Relaxed point defects in Nb5Ti5Ge6 (P-6)

Each is one defect in a periodic cell, named by the atoms that it adds and removes. Nearby atoms may have rearranged, and its site needn't be the most stable one. Unless it was free, the lattice is the bulk crystal's, which may come from another functional.

One interstitial He atom (Ge6HeNb5Ti5), relaxed in PBEsol with the lattice free:
17
Lattice="0 0 5.2501 3.7915 6.5671 0 -7.5831 0 0" pbc="T T T"
Nb -0.004 4.367 1.25
Ti -3.796 2.178 1.251
Ge -4.6 0.025 2.572
Nb 0.919 1.616 2.572
Ge -1.529 2.559 2.572
Ge -5.259 3.951 2.572
Nb -2.848 4.943 2.572
Nb 1.917 6.542 2.572
Ti -3.796 2.178 3.893
Nb -0.004 4.367 3.894
Ge -2.922 0.031 5.197
Ti -0.98 1.721 5.197
Ge -6.092 2.496 5.197
Ge -2.373 4.008 5.197
Ti 2.775 4.845 5.197
Ti -1.808 6.535 5.197
He -3.796 6.556 5.195
